Relaxed point defects in AcRbTa2O7 (P4/mmm)

Each is one defect in a periodic cell, named by the atoms that it adds and removes. Nearby atoms may have rearranged, and its site needn't be the most stable one. Unless it was free, the lattice is the bulk crystal's, which may come from another functional.

O in place of one Rb atom (Ac8O57Rb7Ta16, charge +1), loosely relaxed in r2SCAN:
88
Lattice="7.7952 7.7952 0 -7.7952 7.7952 0 0 0 11.3417" pbc="T T T"
Ac -3.903 3.947 0.007
Ac 0.037 3.956 0.002
O -5.874 5.949 0.007
O 1.904 5.964 0.011
Ac -3.911 7.795 0.034
Ac 0.009 7.792 0.041
O -5.86 9.639 0.002
O 1.916 9.627 0.013
Ac -3.9 11.644 0.006
Ac 0.036 11.637 0.003
O -1.911 2.141 0.135
O -1.902 5.688 0.063
O -1.911 9.903 0.062
O -1.901 13.45 0.135
O 5.865 7.796 1.576
O 1.965 3.903 1.852
O -3.882 5.835 1.907
O 3.897 5.857 1.935
O -1.941 7.795 1.867
O 3.899 9.732 1.948
O -3.882 9.753 1.915
O 1.963 11.687 1.855
O 0.016 1.956 1.998
O -0.005 5.824 2.021
O -0.004 9.765 2.01
O 0.012 13.637 2.022
Ta 5.856 5.869 2.12
O -5.806 7.795 2.067
O 1.934 7.795 2.069
Ta 5.857 9.723 2.119
O -1.97 3.854 2.296
O -1.972 11.736 2.293
Ta -5.82 5.836 2.393
Ta 1.944 5.836 2.405
Ta -1.954 5.864 2.423
Ta -1.954 9.727 2.425
Ta -5.822 9.754 2.391
Ta 1.944 9.753 2.407
O 5.769 6.617 3.99
O 5.824 8.984 3.991
O 2.054 2.117 4.151
O 2 5.736 4.176
O -2.012 6.012 4.191
O -2.003 9.577 4.191
O 1.995 9.851 4.178
O 2.067 13.472 4.151
O 6.588 7.784 4.296
Rb 0.088 3.692 5.683
Rb -3.845 3.97 5.688
Rb -4.265 7.798 5.689
Rb -0.163 7.78 5.714
Rb -3.854 11.638 5.686
Rb 0.108 11.848 5.693
Rb 3.76 7.803 5.824
O 2.056 2.135 7.222
O 1.998 5.711 7.213
O 5.734 5.841 7.168
O -1.992 5.912 7.229
O -1.971 9.682 7.227
O 5.745 9.754 7.167
O 1.989 9.885 7.215
O 2.062 13.452 7.223
Ta 5.84 5.848 8.925
Ta 5.842 9.742 8.925
Ta 1.961 1.961 8.98
Ta -1.952 5.848 8.999
Ta 1.956 5.831 8.983
Ta -1.949 9.743 8.998
Ta 1.957 9.758 8.985
Ta 1.959 13.628 8.98
O -5.827 7.794 9.282
O 1.976 7.794 9.278
O -1.947 11.706 9.348
O -0.01 1.952 9.384
O -1.949 3.883 9.35
O 0.006 5.847 9.386
O 0.008 9.74 9.4
O -0.01 13.639 9.377
O 1.958 3.9 9.525
O -3.892 5.844 9.481
O 3.915 5.843 9.482
O -1.943 7.794 9.535
O 5.839 7.795 9.508
O -3.889 9.744 9.47
O 3.915 9.745 9.476
O 1.957 11.689 9.527
Ac -7.675 7.795 11.295
Ac 3.769 7.793 11.315

O in place of one Rb atom (Ac8O57Rb7Ta16, charge -1), loosely relaxed in r2SCAN:
88
Lattice="7.7952 7.7952 0 -7.7952 7.7952 0 0 0 11.3417" pbc="T T T"
O 1.877 1.919 0.011
Ac -0.014 3.919 0.004
Ac 3.876 3.888 0.033
O 1.903 5.907 0.025
Ac -3.888 7.791 0.002
Ac -0.008 7.796 0.011
Ac 3.845 7.818 0.009
O 1.855 9.689 0.007
O -1.878 9.751 0.031
Ac 0.015 11.657 0.011
O -1.916 13.644 0.119
O 3.886 9.758 1.828
O -1.962 3.915 1.9
O 1.953 3.906 1.902
O -3.891 5.857 1.868
O -1.952 7.792 1.941
O 5.829 7.837 1.861
O -3.899 9.742 1.865
O 1.963 11.697 1.862
O 0.029 13.629 1.908
O -0.005 1.982 2.042
O -0.01 5.849 1.989
O 3.88 5.851 1.957
O -5.834 7.801 1.987
O 1.947 7.805 2.005
O -0.004 9.76 2.033
O -1.978 11.688 2.024
Ta 5.848 5.861 2.208
Ta 1.953 1.956 2.372
Ta -5.833 5.844 2.357
Ta -1.96 5.847 2.373
Ta 1.935 5.848 2.388
Ta -1.962 9.731 2.388
Ta 1.956 9.762 2.373
Ta 5.823 9.762 2.354
O 6.086 6.159 4.02
O -5.689 5.706 4.115
O -2.007 5.85 4.148
O -5.687 9.847 4.136
O 2.046 9.818 4.144
O 5.625 9.876 4.108
O 1.961 5.807 4.165
O -2.044 9.68 4.163
O 6.784 6.92 4.958
Rb -0.036 3.319 5.661
Rb -3.896 3.914 5.703
Rb 3.862 3.879 5.679
Rb -0.02 7.745 5.685
Rb -4.163 7.767 5.678
Rb 4.151 7.831 5.687
Rb 0.025 12.134 5.683
O -5.731 5.746 7.237
O 5.619 5.663 7.248
O 2.043 5.81 7.227
O -1.984 5.898 7.2
O -2.04 9.804 7.23
O 2.022 9.796 7.211
O 5.674 9.818 7.24
O -5.686 9.864 7.227
Ta 1.959 1.965 8.992
Ta 1.957 5.849 9
Ta 5.814 5.832 8.99
Ta -5.846 5.85 9.005
Ta -1.951 5.862 8.977
Ta -1.96 9.762 9.004
Ta 1.951 9.757 8.984
Ta 5.83 9.751 9.007
O 0.001 1.968 9.312
O -0.004 9.76 9.344
O -1.957 3.917 9.401
O -3.891 5.859 9.447
O 0.006 5.857 9.364
O -5.837 7.809 9.361
O -1.953 7.816 9.41
O 1.957 7.803 9.368
O 5.821 7.786 9.413
O -0.021 13.636 9.373
O 1.959 3.908 9.481
O 3.895 5.848 9.537
O -3.898 9.761 9.513
O 3.885 9.754 9.507
O -1.962 11.704 9.507
O 1.948 11.696 9.475
Ac 0.023 0.035 11.334
O -1.869 1.994 11.317
Ac -3.886 3.924 11.331
O -5.85 5.907 11.32
O -1.908 5.863 11.333

O in place of one Rb atom (Ac8O57Rb7Ta16, charge +2, atomic moments summing to 0.9 μB), loosely relaxed in r2SCAN:
88
Lattice="7.7952 7.7952 0 -7.7952 7.7952 0 0 0 11.3417" pbc="T T T"
O -5.876 5.933 0.007
O 1.928 5.946 0.014
Ac -3.888 7.796 0.019
Ac -0.011 7.794 0.03
O 1.935 9.644 0.015
O -5.867 9.653 0.004
O -1.909 5.682 0.054
O -1.914 9.906 0.054
O -1.924 2.15 0.155
O -1.914 13.443 0.158
O 5.876 7.796 1.64
O 1.967 3.905 1.864
O -3.88 5.834 1.906
O -1.939 7.794 1.862
O -3.88 9.754 1.912
O 1.966 11.683 1.867
O 0.014 1.943 2.023
Ta -1.935 1.952 2.049
O -0.005 5.823 2.002
O 3.904 5.88 1.996
O -5.803 7.794 2.046
O 1.919 7.794 2.044
O 3.905 9.708 2.006
O -0.005 9.766 1.998
O 0.012 13.648 2.041
Ta -1.934 13.639 2.055
O -1.964 3.855 2.307
O -1.966 11.734 2.305
Ta -5.814 5.835 2.404
Ta 1.938 5.838 2.417
Ta -1.952 5.87 2.424
Ta -1.952 9.719 2.424
Ta 1.937 9.749 2.419
Ta -5.815 9.753 2.401
O 5.864 6.67 4.093
O 5.907 8.942 4.1
O 2.056 2.099 4.158
O 1.968 5.764 4.189
O -2.006 6.015 4.189
O -2.003 9.576 4.189
O 1.963 9.818 4.19
O 2.066 13.489 4.16
O 6.588 7.795 4.388
Rb 0.128 3.785 5.691
Rb -3.869 3.994 5.69
Rb -4.228 7.795 5.695
Rb -0.188 7.793 5.72
Rb -3.872 11.596 5.686
Rb 0.127 11.8 5.692
Rb 3.609 7.796 5.821
O 5.737 5.859 7.127
O 5.741 9.729 7.125
O 2.04 2.121 7.209
O 1.989 5.727 7.205
O -1.975 5.891 7.224
O -1.967 9.702 7.223
O 1.983 9.859 7.205
O 2.042 13.467 7.209
Ta 5.838 5.856 8.883
Ta 5.838 9.733 8.882
Ta 1.951 1.959 8.963
Ta -1.95 5.842 8.993
Ta 1.96 5.832 8.974
Ta -1.949 9.748 8.993
Ta 1.96 9.756 8.974
Ta 1.951 13.629 8.962
O -1.948 3.868 9.338
O -5.83 7.794 9.293
O 1.978 7.794 9.294
O -1.947 11.72 9.341
O -0.021 1.945 9.384
O 0.012 5.846 9.395
O 0.013 9.741 9.402
O -0.021 13.642 9.38
O 1.957 3.9 9.508
O -3.897 5.841 9.462
O 3.923 5.846 9.471
O -1.943 7.794 9.513
O 5.839 7.794 9.509
O -3.895 9.747 9.456
O 3.923 9.742 9.465
O 1.956 11.689 9.508
Ac -3.925 3.971 11.329
Ac 0.054 3.976 11.326
Ac -7.648 7.794 11.284
Ac 3.753 7.795 11.311
Ac -3.922 11.617 11.33
Ac 0.052 11.613 11.328

O in place of one Ac atom (Ac7O57Rb8Ta16, charge -1), loosely relaxed in r2SCAN:
88
Lattice="7.7952 7.7952 0 -7.7952 7.7952 0 0 0 11.3417" pbc="T T T"
O -1.964 3.844 1.69
O -1.965 11.747 1.69
O 3.946 5.87 1.832
O 1.934 7.795 1.849
O 3.944 9.721 1.828
O -3.889 5.842 1.922
O 0.022 5.797 1.923
O -5.78 7.795 1.911
O -3.89 9.746 1.911
O 0.021 9.794 1.934
O 2.016 3.897 2.046
O 2.014 11.693 2.044
O -0.019 2.069 2.087
O -1.901 7.796 2.08
O -0.017 13.524 2.073
Ta -1.951 5.813 2.296
Ta 1.97 5.834 2.329
Ta -5.879 5.892 2.348
Ta -5.88 9.698 2.348
Ta -1.954 9.778 2.295
Ta 1.969 9.756 2.33
Ta -1.932 1.934 2.472
Ta -1.927 13.657 2.472
O 5.78 7.796 2.555
O -1.943 5.68 4.079
O 2.002 5.944 4.114
O -5.813 5.952 4.135
O -5.805 9.638 4.135
O 2.008 9.643 4.114
O -1.96 9.914 4.079
O -2.036 2.272 4.206
O -2.015 13.318 4.206
Rb 3.8 3.837 5.666
Rb -0.03 3.936 5.665
Rb -3.987 4.003 5.665
Rb -7.636 7.78 5.668
Rb -3.784 7.826 5.665
Rb 0.102 7.771 5.667
Rb 3.984 7.823 5.668
Rb -0.031 11.62 5.669
O -2.033 2.272 7.124
O -2.02 13.315 7.125
O 2.006 5.945 7.22
O -5.812 5.952 7.196
O -5.805 9.64 7.198
O 2.007 9.643 7.218
O -1.939 5.679 7.252
O -1.961 9.913 7.254
O 5.783 7.795 8.772
Ta -1.931 1.934 8.858
Ta -1.927 13.657 8.86
Ta -1.95 5.813 9.035
Ta 1.971 5.834 9.004
Ta -5.879 5.892 8.983
Ta -5.88 9.697 8.985
Ta -1.954 9.778 9.038
Ta 1.969 9.756 9.002
O -0.018 2.069 9.245
O 2.016 3.897 9.287
O -1.899 7.795 9.252
O 2.016 11.692 9.286
O -0.017 13.521 9.255
O -3.888 5.843 9.409
O 0.022 5.796 9.41
O -5.78 7.794 9.42
O -3.89 9.744 9.422
O 0.021 9.795 9.399
O 3.946 5.871 9.502
O 1.933 7.795 9.485
O 3.945 9.719 9.504
O -1.965 3.843 9.64
O -1.966 11.746 9.643
O 1.994 2.129 11.337
Ac 0.085 3.815 11.337
Ac 3.816 3.835 11.337
O 1.941 5.745 11.338
O -1.951 6.009 11.337
O 6.048 6.577 11.335
Ac -4.001 7.796 11.336
Ac -0.065 7.795 11.337
Ac 3.769 7.797 11.338
O 6.899 7.796 11.335
O 6.047 9.023 11.336
O -1.941 9.583 11.337
O 1.931 9.844 11.337
Ac 0.087 11.773 11.337
Ac 3.817 11.753 11.336
O 2.007 13.464 11.337

O in place of one Ac atom (Ac7O57Rb8Ta16, charge -3), loosely relaxed in r2SCAN:
88
Lattice="7.7952 7.7952 0 -7.7952 7.7952 0 0 0 11.3417" pbc="T T T"
O 2.085 2.087 0.025
Ac 0.042 3.829 0.021
O 1.925 5.812 0.036
O -1.929 5.91 0.037
Ac -3.984 7.793 0.016
Ac 0.002 7.788 0.028
O -1.946 9.669 0.038
O 1.951 9.767 0.035
Ac -3.889 11.689 0.016
Ac 3.904 11.682 0.009
Ac 0.034 11.762 0.02
O 2.071 13.491 0.024
Ac 3.968 7.791 0.052
O -1.938 3.886 1.887
O 1.983 7.79 1.935
O -1.938 11.691 1.894
O 0.008 2.025 1.96
O 1.966 3.901 2.02
O -3.882 5.821 1.98
O 3.905 5.817 1.95
O 0.014 5.852 1.986
O -5.745 7.789 1.961
O -1.944 7.788 2.027
O 5.75 7.79 2.03
O 0.015 9.726 1.964
O -3.882 9.757 2.001
O 3.907 9.766 1.966
O 1.964 11.678 2.014
O 0.008 13.554 1.976
Ta -1.903 1.912 2.325
Ta -5.867 5.874 2.327
Ta -5.868 9.705 2.326
Ta -1.906 13.666 2.323
Ta -1.95 5.824 2.358
Ta 1.97 5.835 2.376
Ta 1.969 9.745 2.373
Ta -1.948 9.753 2.359
O -1.902 1.959 4.12
O -5.861 5.894 4.128
O -5.883 9.677 4.127
O -1.923 13.617 4.119
O -1.948 5.764 4.154
O 1.983 5.89 4.171
O 1.964 9.69 4.168
O -1.918 9.803 4.156
Rb -0.052 3.918 5.7
Rb -3.848 7.721 5.692
Rb 3.979 7.707 5.743
Rb -7.682 7.836 5.726
Rb 0.065 7.83 5.691
Rb -3.949 11.606 5.737
Rb 3.844 11.641 5.722
Rb -0.043 11.735 5.704
O -1.931 5.831 7.226
O 1.964 5.89 7.221
O 1.94 9.696 7.219
O -1.917 9.755 7.229
O -1.958 2.205 7.265
O -5.826 5.895 7.256
O -5.836 9.69 7.257
O -1.996 13.377 7.269
O 5.166 7.794 8.917
O 6.673 7.787 8.942
Ta -1.901 1.979 9.05
Ta -1.943 5.844 9.021
Ta 1.98 5.832 9.017
Ta -1.941 9.736 9.024
Ta 1.979 9.75 9.015
Ta 1.919 1.92 9.06
Ta -1.906 13.603 9.054
Ta 1.917 13.661 9.058
O 0.031 2.235 9.377
O 2.02 3.904 9.388
O 3.883 5.744 9.444
O 0.016 5.831 9.427
O -3.881 5.885 9.414
O -5.865 7.79 9.435
O -1.901 7.79 9.41
O -3.88 9.695 9.404
O 0.016 9.751 9.448
O 3.885 9.849 9.412
O 2.014 11.677 9.393
O 0.027 13.342 9.358
O -1.972 3.931 9.49
O 2.001 7.792 9.463
O -1.978 11.65 9.488
O 5.755 5.87 11.278
O 5.736 9.704 11.272

O in place of one Ac atom (Ac7O57Rb8Ta16, charge -5), loosely relaxed in r2SCAN:
88
Lattice="7.7952 7.7952 0 -7.7952 7.7952 0 0 0 11.3417" pbc="T T T"
O 1.999 2.029 0.026
Ac -3.876 3.875 0.01
O -1.948 5.727 0.043
O 2.051 5.886 0.012
O 2.041 9.694 0.012
O -1.936 9.856 0.047
Ac -3.879 11.7 0.01
O 2.003 13.549 0.026
Ac 4.118 7.789 0.061
O -2.068 2.175 0.261
O -2.069 13.396 0.268
O -1.861 7.788 1.809
O -0.007 5.725 1.894
O -3.89 5.951 1.939
O -3.891 9.625 1.933
O -0.008 9.855 1.905
O 2.073 3.904 1.964
O -5.892 7.788 2.011
O 1.775 7.79 2.006
O 5.906 7.788 2.024
O 2.072 11.674 1.963
O 0.006 2.167 2.107
O 3.867 5.992 2.091
O 3.868 9.59 2.088
O 0.005 13.408 2.115
O -2.117 3.924 2.206
O -2.125 11.653 2.223
Ta -1.946 5.852 2.345
Ta -5.864 9.714 2.324
Ta 1.931 13.657 2.326
Ta 1.94 5.833 2.356
Ta -1.948 9.725 2.35
Ta 1.941 9.745 2.36
Ta 5.872 9.713 2.387
Ta -1.925 13.658 2.391
O -5.763 5.823 4.13
O -1.916 6.042 4.139
O -1.927 9.524 4.142
O -5.765 9.753 4.128
O 1.855 5.818 4.155
O 5.801 5.912 4.206
O 5.808 9.674 4.202
O 1.863 9.761 4.159
Rb 3.778 7.786 5.49
Rb -3.693 3.942 5.645
Rb -3.699 11.632 5.638
Rb 0.177 3.882 5.664
Rb -3.957 7.786 5.729
Rb 7.633 7.791 5.651
Rb 0.177 11.696 5.666
Rb -0.079 7.785 5.777
O -1.696 2.378 7.117
O -1.698 13.198 7.115
O -5.806 5.84 7.246
O 1.956 5.837 7.243
O -5.799 9.742 7.246
O 1.958 9.74 7.241
O -1.934 5.876 7.279
O -1.937 9.704 7.276
O 5.52 7.789 7.687
Ta 5.879 6.106 8.766
Ta 5.878 9.467 8.767
Ta 1.904 1.915 9.048
Ta 1.997 5.84 9.044
Ta 1.998 9.738 9.04
Ta 1.903 13.663 9.047
Ta -1.947 5.77 9.079
Ta -1.949 9.81 9.075
O -0.011 2.006 9.322
O -0.013 13.568 9.324
O -1.967 3.859 9.429
O 2 3.903 9.424
O 3.972 5.9 9.359
O -5.754 7.789 9.361
O 1.935 7.789 9.403
O 3.97 9.675 9.361
O -1.968 11.72 9.43
O 2.002 11.675 9.421
O -3.894 5.845 9.454
O 0.034 5.831 9.471
O -3.893 9.734 9.46
O 0.034 9.75 9.467
O -1.926 7.792 9.552
O 6.054 7.786 9.946
Ac -0.066 3.705 11.312
Ac -4.011 7.787 11.339
Ac 0.036 7.785 11.336
Ac -0.062 11.875 11.313

O in place of one Ac atom (Ac7O57Rb8Ta16, charge -2, atomic moments summing to 0.9 μB), loosely relaxed in r2SCAN:
88
Lattice="7.7952 7.7952 0 -7.7952 7.7952 0 0 0 11.3417" pbc="T T T"
O 2.071 2.07 0.024
Ac 0.033 3.844 0.021
O 1.935 5.81 0.037
O -1.934 5.896 0.037
Ac -3.94 7.785 0.015
Ac -0.005 7.79 0.026
Ac 3.952 7.799 0.05
O -1.953 9.685 0.038
O 1.958 9.769 0.034
Ac -3.895 11.693 0.016
Ac 0.038 11.741 0.019
Ac 3.899 11.679 0.011
O 2.059 13.504 0.022
O -1.941 3.884 1.893
O 3.912 5.82 1.949
O -5.757 7.789 1.943
O 1.982 7.789 1.928
O -1.941 11.694 1.898
O 0.008 2.024 1.961
O 1.966 3.893 2.008
O -3.888 5.822 1.974
O 0.012 5.851 1.983
O -1.949 7.788 2.019
O 5.765 7.788 2.013
O 0.013 9.726 1.962
O -3.888 9.756 1.993
O 3.912 9.762 1.964
O 1.964 11.685 2.005
O 0.006 13.554 1.974
Ta -1.903 1.912 2.35
Ta -5.869 5.874 2.349
Ta -1.951 5.825 2.367
Ta 1.969 5.832 2.375
Ta -5.87 9.704 2.353
Ta 1.968 9.746 2.373
Ta -1.948 9.751 2.368
Ta -1.906 13.665 2.355
O -1.904 1.949 4.138
O -5.864 5.903 4.141
O -5.88 9.668 4.145
O -1.921 13.625 4.142
O -1.952 5.766 4.158
O 1.985 5.884 4.167
O 1.965 9.693 4.164
O -1.924 9.802 4.16
Rb -0.046 3.933 5.696
Rb -3.836 7.724 5.694
Rb 3.958 7.712 5.735
Rb -7.69 7.833 5.723
Rb 0.065 7.83 5.698
Rb -3.947 11.604 5.726
Rb 3.846 11.646 5.711
Rb -0.038 11.717 5.697
O -1.953 2.205 7.241
O -1.934 5.83 7.226
O -5.825 5.903 7.241
O 1.97 5.886 7.232
O -5.835 9.683 7.24
O 1.949 9.699 7.228
O -1.921 9.759 7.229
O -1.987 13.377 7.238
O 5.16 7.794 8.918
Ta 1.919 1.92 9.034
Ta -1.902 1.982 9.015
Ta -1.943 5.847 9.016
Ta 1.982 5.829 9.025
O 6.666 7.787 8.963
Ta -1.942 9.736 9.02
Ta 1.98 9.752 9.021
Ta -1.907 13.6 9.011
Ta 1.919 13.661 9.035
O 0.029 2.229 9.375
O 2.021 3.895 9.401
O 0.018 5.83 9.43
O -3.885 5.885 9.421
O -5.874 7.79 9.449
O -1.902 7.791 9.416
O -3.885 9.694 9.412
O 0.016 9.752 9.448
O 3.894 9.855 9.422
O 2.016 11.686 9.402
O 0.025 13.347 9.356
O -1.971 3.927 9.488
O 3.895 5.737 9.454
O 2.007 7.792 9.473
O -1.975 11.656 9.489
O 5.762 5.857 11.286
O 5.74 9.722 11.281

O in place of one Ac atom (Ac7O57Rb8Ta16, charge -4, atomic moments summing to 0.9 μB), loosely relaxed in r2SCAN:
88
Lattice="7.7952 7.7952 0 -7.7952 7.7952 0 0 0 11.3417" pbc="T T T"
O 2.025 2.038 0.023
Ac -3.877 3.879 0.025
O -1.937 5.767 0.042
O 2.013 5.867 0.015
Ac -4.012 7.784 0.015
Ac 0.029 7.786 0.011
O 2.01 9.712 0.016
O -1.935 9.814 0.043
Ac -3.878 11.706 0.025
O 2.028 13.537 0.024
Ac 4.026 7.785 0.055
O -2.043 2.15 0.162
O -2.042 13.426 0.164
O 0.003 5.749 1.926
O -1.865 7.789 1.859
O 0.002 9.829 1.929
O 2.055 3.9 1.98
O -3.886 5.93 1.962
O 3.882 5.946 2.033
O -5.86 7.788 1.997
O 1.832 7.789 1.984
O 5.875 7.789 1.962
O -3.887 9.649 1.954
O 3.882 9.633 2.03
O 2.055 11.676 1.982
O 0.009 2.139 2.072
O -2.074 3.912 2.139
O -2.075 11.665 2.143
O 0.009 13.439 2.07
Ta -5.864 5.866 2.333
Ta -5.864 9.71 2.333
Ta -1.944 5.847 2.358
Ta 1.953 5.833 2.362
Ta -1.946 9.73 2.359
Ta 1.952 9.744 2.364
Ta 5.877 9.703 2.355
Ta -1.917 13.67 2.354
O -5.799 5.839 4.137
O -5.795 9.734 4.136
O 1.908 5.832 4.161
O 5.83 5.937 4.165
O -1.916 5.985 4.154
O -1.926 9.588 4.154
O 5.826 9.643 4.165
O 1.908 9.743 4.163
Rb -3.767 3.946 5.61
Rb 3.81 7.785 5.593
Rb -3.765 11.629 5.608
Rb 0.133 3.899 5.661
Rb -3.951 7.787 5.715
Rb 7.687 7.789 5.707
Rb 0.132 11.68 5.658
Rb -0.06 7.789 5.751
O -1.801 13.183 7.15
O -1.804 2.397 7.152
O -5.814 5.845 7.249
O 1.955 5.851 7.238
O -5.812 9.733 7.249
O 1.955 9.73 7.236
O -1.93 5.878 7.266
O -1.935 9.702 7.264
O 5.557 7.79 7.934
Ta 5.888 5.939 8.856
Ta 5.888 9.638 8.857
Ta 1.988 5.838 9.037
Ta 1.988 9.741 9.035
Ta -1.943 5.802 9.061
Ta -5.874 9.712 9.05
Ta -1.944 9.776 9.059
Ta 1.922 13.66 9.051
O -0.003 2.043 9.335
O -0.003 13.534 9.336
O -1.967 3.873 9.435
O 2.001 3.903 9.415
O -3.886 5.846 9.438
O 3.952 5.878 9.383
O -5.767 7.789 9.377
O 1.954 7.79 9.425
O -3.886 9.731 9.443
O 3.951 9.699 9.386
O -1.969 11.705 9.434
O 2.001 11.674 9.414
O 0.027 5.834 9.455
O -1.925 7.79 9.516
O 0.026 9.744 9.452
O 6.026 7.788 9.874
Ac -0.03 3.741 11.34
Ac -0.03 11.837 11.34

O in place of one Ta atom (Ac8O57Rb8Ta15, charge -1, atomic moments summing to 1.7 μB), loosely relaxed in r2SCAN:
88
Lattice="7.7952 7.7952 0 -7.7952 7.7952 0 0 0 11.3417" pbc="T T T"
Ac -3.906 3.96 0.006
O 2.018 5.799 0.036
Ac -7.676 7.826 0.034
Ac -0.047 7.833 0.024
Ac 3.972 7.769 0.034
O 1.883 9.756 0.025
Ac -3.873 11.597 0.021
Ac 0.022 11.684 0.003
O -1.743 1.92 0.071
Ac -3.986 7.868 0.101
O 1.974 4.141 1.54
O -5.845 7.673 1.782
O -3.807 9.777 1.77
O 0.046 1.996 1.938
O -1.909 3.896 1.95
O 0.009 5.919 1.934
O -1.953 7.792 1.929
O 1.978 7.807 1.943
O 3.918 9.733 1.89
O -1.912 11.699 1.938
O 1.974 11.694 1.932
O 0.016 13.588 1.868
O -3.878 5.798 1.979
O 3.934 5.932 2.041
O 5.929 7.801 1.978
O -0.008 9.731 2.005
Ta 1.914 9.777 2.344
Ta -5.84 5.903 2.382
Ta -1.935 5.851 2.36
Ta 1.962 5.882 2.386
Ta -2.037 9.746 2.385
Ta 5.816 9.749 2.367
Ta -1.909 13.627 2.371
O 1.311 2.035 2.871
O 1.076 1.983 4.097
O -1.917 5.853 4.149
O 1.989 9.765 4.139
O -1.945 1.965 4.153
O 1.92 5.62 4.161
O -5.895 5.976 4.177
O -2.119 9.737 4.181
O -1.857 13.605 4.158
Rb 3.893 7.804 5.63
Rb -3.849 7.729 5.721
Rb -0.029 7.838 5.651
Rb -3.818 11.709 5.726
Rb 0.008 11.679 5.655
Rb 3.836 11.674 5.667
Rb -0.119 4.005 5.847
Rb -0.062 15.451 5.839
O 1.92 5.978 7.146
O -5.728 9.742 7.07
O -1.885 5.864 7.221
O 5.857 5.858 7.216
O 2.091 9.607 7.249
O -1.913 9.728 7.177
O 5.646 9.728 7.168
O 1.903 13.508 7.173
Ta 1.962 5.845 8.921
Ta -5.819 9.726 8.897
Ta 5.844 9.734 8.939
Ta -1.939 5.85 9.013
Ta -1.92 9.731 8.969
Ta 1.991 9.701 9.032
Ta -1.937 13.638 9.007
Ta 1.959 13.608 8.966
O -0.009 1.959 9.125
O -5.827 7.764 9.238
O 1.97 3.918 9.259
O -3.881 5.808 9.321
O 0.044 9.688 9.321
O -1.945 3.875 9.396
O 0.035 5.838 9.437
O 3.898 5.844 9.361
O -1.932 7.786 9.403
O 5.863 7.802 9.408
O -3.861 9.744 9.368
O 1.971 11.638 9.364
O -1.904 11.685 9.373
O 0.01 13.633 9.428
O 1.988 7.745 9.546
O 3.934 9.718 9.566
O 1.853 1.921 11.014
O -5.773 5.773 11.235
Ac 0.039 3.833 11.306
O -1.973 5.829 11.329
O 5.785 5.848 11.335
O -1.818 9.748 11.273

O in place of one Ta atom (Ac8O57Rb8Ta15, charge -3, atomic moments summing to 1.7 μB), loosely relaxed in r2SCAN:
88
Lattice="7.7952 7.7952 0 -7.7952 7.7952 0 0 0 11.3417" pbc="T T T"
Ac 0.073 3.827 0.108
Ac 3.827 3.826 0.108
Ac -7.723 7.865 0.108
Ac -3.968 7.866 0.109
O -0.135 1.948 1.786
O 1.95 4.033 1.791
O -5.845 7.659 1.791
O -3.76 9.743 1.788
O -1.978 3.905 1.926
O -3.888 5.814 1.93
O -0.008 5.878 1.929
O 3.908 5.878 1.928
O -1.918 7.785 1.935
O 1.95 7.802 1.9
O 5.818 7.786 1.934
O 0.008 9.743 1.906
O 3.892 9.743 1.909
O -1.918 11.7 1.927
O 1.95 11.684 1.912
O -0.008 13.609 1.931
Ta -1.948 5.844 2.334
Ta 1.95 9.741 2.325
Ta -1.948 13.639 2.334
Ta -1.908 1.948 2.367
Ta 1.95 5.807 2.362
Ta -5.845 5.884 2.365
Ta -1.987 9.743 2.367
O -5.846 9.736 3.259
O -1.947 5.834 4.133
O 1.948 9.731 4.125
O -1.951 13.63 4.133
O -1.858 1.95 4.172
O 1.951 5.764 4.168
O -5.844 5.929 4.171
O -2.034 9.745 4.172
O -5.841 9.741 4.494
Rb 0.016 7.809 5.641
Rb 3.884 7.808 5.642
Rb 0.015 11.677 5.638
Rb 3.885 11.676 5.638
Rb -0.072 3.971 5.769
Rb 3.973 3.971 5.769
Rb -3.822 7.722 5.773
Rb 7.723 7.723 5.772
O -5.846 9.742 7.148
O 1.95 9.745 7.141
O -1.948 5.854 7.213
O 1.952 5.898 7.192
O 5.848 5.853 7.213
O -1.903 9.749 7.193
O 5.807 9.749 7.194
O 1.952 13.602 7.192
Ta 1.95 9.745 8.937
Ta 1.95 1.949 8.971
Ta -1.951 1.95 8.995
Ta -1.948 5.848 9.013
Ta 5.848 5.848 9.013
Ta 1.95 5.852 8.993
Ta -1.944 9.745 8.994
Ta 1.95 13.638 8.992
O -0.013 1.949 9.341
O 1.95 3.914 9.331
O -5.846 7.78 9.342
O -3.882 9.743 9.338
O -1.957 3.9 9.386
O -3.895 5.837 9.386
O 0 5.858 9.384
O 3.9 5.859 9.385
O -1.938 7.796 9.384
O 1.949 7.816 9.362
O 5.839 7.795 9.384
O 0.019 9.745 9.359
O 3.881 9.744 9.356
O -1.939 11.695 9.386
O 1.95 11.675 9.356
O 0 13.63 9.384
O 1.951 1.953 11.084
Ac -3.898 3.899 11.339
O -1.947 5.85 11.331
O 5.849 5.85 11.331
O 1.949 5.919 11.255
Ac 0.001 7.793 11.339
Ac 3.899 7.794 11.339
O -1.87 9.742 11.259
O 1.951 9.748 11.306
O 5.767 9.742 11.259
Ac 0.002 11.695 11.34
O 1.949 13.562 11.258
